Relaxed structures: P4/nmm BiOF(001) on Cmcm Ta3N5(110)

4 cells of BiOF(001) on 1 of Ta3N5(110), with [110] along [1-10]; the film is strained by +3.8% and −2.6% in the plane and −0.3% along its normal. The learned potential PET-MAD placed the film on the substrate, for up to three pairs of terminations. DFT then relaxed up to 6 Å on each side of the interface, with the rest of the substrate held and the rest of the film rigid, and the same atoms of each slab alone.

The interface (24 Bi, 24 F, 70 N, 24 O and 42 Ta atoms), relaxed in r2SCAN+rVV10:
184
Lattice="5.4743 0 0 0 10.272 0 0 0 56" pbc="T T F"
N 0.017 5.902 6.814
N 0.022 9.509 6.817
N 0.725 2.568 7.118
Ta 0.86 7.705 7.351
Ta 1.366 0.642 7.536
Ta 1.364 4.5 7.535
N 2.422 6.398 7.658
N 2.427 9.009 7.653
N 3.302 1.212 8.017
N 3.303 3.927 8.013
Ta 4.069 5.758 8.294
Ta 4.071 9.65 8.295
Ta 4.644 2.568 8.57
N 5.16 7.705 8.842
N 0.367 0.751 9.104
N 0.366 4.384 9.103
N 3.914 5.898 10.409
N 3.913 9.512 10.408
N 4.569 2.568 10.664
Ta 4.955 7.702 10.868
Ta 0.092 0.607 11.096
Ta 0.092 4.526 11.096
N 0.919 6.36 11.449
N 0.922 9.046 11.449
N 1.83 1.224 11.716
N 1.83 3.912 11.716
Ta 2.659 5.753 12.03
Ta 2.659 9.655 12.03
Ta 3.265 2.568 12.259
N 3.649 7.704 12.404
N 4.333 0.757 12.663
N 4.333 4.379 12.663
N 2.53 5.893 14.052
N 2.53 9.515 14.052
N 3.214 2.568 14.31
Ta 3.597 7.704 14.456
Ta 4.203 0.617 14.685
Ta 4.203 4.519 14.685
N 5.033 6.36 14.999
N 5.033 9.048 14.999
N 0.459 1.224 15.339
N 0.459 3.912 15.339
Ta 1.289 5.753 15.653
Ta 1.289 9.655 15.653
Ta 1.895 2.568 15.883
N 2.278 7.704 16.028
N 2.962 0.757 16.286
N 2.962 4.379 16.286
N 1.159 5.893 17.675
N 1.159 9.515 17.675
N 1.843 2.568 17.934
Ta 2.226 7.704 18.079
Ta 2.832 0.617 18.308
Ta 2.832 4.519 18.308
N 3.662 6.36 18.622
N 3.662 9.048 18.622
N 4.563 1.224 18.963
N 4.563 3.912 18.963
Ta 5.392 5.753 19.277
Ta 5.392 9.655 19.277
Ta 0.524 2.568 19.506
N 0.907 7.704 19.651
N 1.591 0.757 19.91
N 1.591 4.379 19.91
N 5.263 5.893 21.299
N 5.263 9.515 21.299
N 0.472 2.568 21.557
Ta 0.856 7.704 21.702
Ta 1.462 0.617 21.932
Ta 1.462 4.519 21.932
N 2.291 6.36 22.245
N 2.291 9.048 22.245
N 3.192 1.224 22.586
N 3.192 3.912 22.586
Ta 4.021 5.753 22.9
Ta 4.021 9.655 22.9
Ta 4.627 2.568 23.129
N 5.011 7.704 23.274
N 0.221 0.757 23.533
N 0.221 4.379 23.533
N 3.892 5.893 24.922
N 3.892 9.515 24.922
N 4.576 2.568 25.181
Ta 4.959 7.704 25.326
Ta 0.091 0.617 25.555
Ta 0.091 4.519 25.555
N 0.92 6.357 25.846
N 0.92 9.051 25.846
N 1.824 1.23 26.178
N 1.824 3.906 26.178
Ta 2.649 5.734 26.491
Ta 2.649 9.675 26.49
Ta 3.273 2.569 26.744
N 3.637 7.704 26.91
N 4.32 0.766 27.175
N 4.321 4.37 27.176
N 2.423 5.873 28.487
N 2.425 9.536 28.486
N 3.122 2.57 28.792
Ta 3.54 7.704 28.957
Ta 4.204 0.603 29.246
Ta 4.201 4.532 29.25
N 4.946 6.357 29.535
N 4.946 9.052 29.541
N 0.409 1.269 29.88
N 0.403 3.869 29.894
Ta 1.349 5.791 30.066
Ta 1.353 9.62 30.064
Ta 1.956 2.568 30.32
N 2.04 7.705 30.412
N 2.849 0.683 30.769
N 2.847 4.454 30.772
F 0.667 5.581 32.21
F 0.672 9.869 32.214
F 2.25 2.569 32.428
F 3.136 7.767 32.843
Bi 2.817 5.233 33.325
Bi 2.819 10.223 33.326
Bi 0.034 2.602 33.422
Bi 0.098 7.739 33.46
O 1.355 1.298 34.573
O 1.36 3.913 34.551
O 4.163 1.319 34.666
O 4.158 3.888 34.651
O 1.538 6.459 34.745
O 4.327 6.437 34.754
O 1.532 9.016 34.755
O 4.334 9.037 34.761
Bi 0.134 0.044 35.983
Bi 2.903 2.601 35.961
Bi 0.141 5.174 35.983
Bi 2.863 7.731 35.989
F 2.854 0.169 36.837
F 5.19 2.603 36.822
F 2.841 5.079 36.835
F 0.344 7.69 36.892
F 0.095 0.037 38.71
F 2.832 2.605 38.71
F 0.095 5.173 38.71
F 2.832 7.741 38.71
Bi 2.832 0.033 39.563
Bi 0.095 2.601 39.563
Bi 2.832 5.169 39.563
Bi 0.095 7.737 39.563
O 1.462 1.317 40.853
O 4.201 1.316 40.853
O 1.464 3.884 40.853
O 4.199 3.885 40.853
O 1.462 6.453 40.853
O 4.201 6.452 40.853
O 1.464 9.02 40.853
O 4.199 9.021 40.853
Bi 0.099 0.035 42.144
Bi 2.837 2.603 42.144
Bi 0.099 5.171 42.144
Bi 2.837 7.739 42.144
F 2.828 0.031 42.997
F 0.09 2.599 42.997
F 2.828 5.167 42.997
F 0.09 7.735 42.997
F 5.47 0.037 44.854
F 2.732 2.605 44.854
F 5.47 5.173 44.854
F 2.732 7.741 44.854
Bi 2.955 0.038 45.737
Bi 0.218 2.606 45.737
Bi 2.955 5.174 45.737
Bi 0.218 7.742 45.737
O 1.526 1.327 47.021
O 4.263 1.315 47.019
O 1.526 3.883 47.019
O 4.263 3.895 47.021
O 1.526 6.463 47.021
O 4.263 6.451 47.019
O 1.526 9.019 47.019
O 4.263 9.031 47.021
Bi 0.325 0.04 48.328
Bi 3.062 2.608 48.328
Bi 0.325 5.176 48.328
Bi 3.062 7.744 48.328
F 2.581 0.036 49.161
F 5.318 2.604 49.161
F 2.581 5.173 49.161
F 5.318 7.741 49.161

The strained slab of P4/nmm BiOF(001) alone (24 Bi, 24 F and 24 O atoms), relaxed in r2SCAN+rVV10:
72
Lattice="5.4743 0 0 0 10.272 0 0 0 30.24" pbc="T T F"
F 5.216 0.185 6.834
F 3.133 2.771 6.83
F 5.214 5.321 6.832
F 3.132 7.907 6.831
Bi 5.434 2.542 7.663
Bi 2.921 5.105 7.66
Bi 5.433 7.678 7.664
Bi 2.921 10.24 7.66
O 1.415 1.325 8.922
O 1.462 3.893 8.921
O 1.415 6.462 8.922
O 1.462 9.028 8.921
O 4.153 1.328 8.985
O 4.199 3.894 8.987
O 4.152 6.462 8.986
O 4.199 9.031 8.988
Bi 0.167 0.015 10.242
Bi 2.712 2.58 10.241
Bi 0.167 5.152 10.242
Bi 2.712 7.715 10.241
F 2.569 0.093 11.113
F 0.309 2.654 11.115
F 2.569 5.23 11.116
F 0.309 7.791 11.116
F 0.071 0.048 12.989
F 2.808 2.616 12.989
F 0.071 5.184 12.989
F 2.808 7.752 12.989
Bi 2.808 0.045 13.843
Bi 0.071 2.613 13.843
Bi 2.808 5.181 13.843
Bi 0.071 7.749 13.843
O 1.439 1.329 15.133
O 4.178 1.328 15.132
O 1.44 3.896 15.132
O 4.176 3.897 15.133
O 1.439 6.465 15.133
O 4.178 6.464 15.132
O 1.44 9.032 15.132
O 4.176 9.033 15.133
Bi 0.076 0.046 16.423
Bi 2.813 2.614 16.423
Bi 0.076 5.182 16.423
Bi 2.813 7.75 16.423
F 2.804 0.043 17.276
F 0.067 2.611 17.276
F 2.804 5.179 17.276
F 0.067 7.747 17.276
F 5.446 0.049 19.133
F 2.709 2.617 19.133
F 5.446 5.185 19.133
F 2.709 7.753 19.133
Bi 2.932 0.05 20.016
Bi 0.195 2.618 20.016
Bi 2.932 5.186 20.016
Bi 0.195 7.754 20.016
O 1.503 1.339 21.3
O 4.239 1.327 21.298
O 1.502 3.895 21.298
O 4.24 3.906 21.3
O 1.503 6.474 21.3
O 4.239 6.463 21.298
O 1.502 9.031 21.298
O 4.24 9.043 21.3
Bi 0.301 0.052 22.607
Bi 3.039 2.62 22.607
Bi 0.301 5.188 22.607
Bi 3.039 7.756 22.607
F 2.558 0.048 23.44
F 5.295 2.616 23.44
F 2.558 5.184 23.44
F 5.295 7.752 23.44
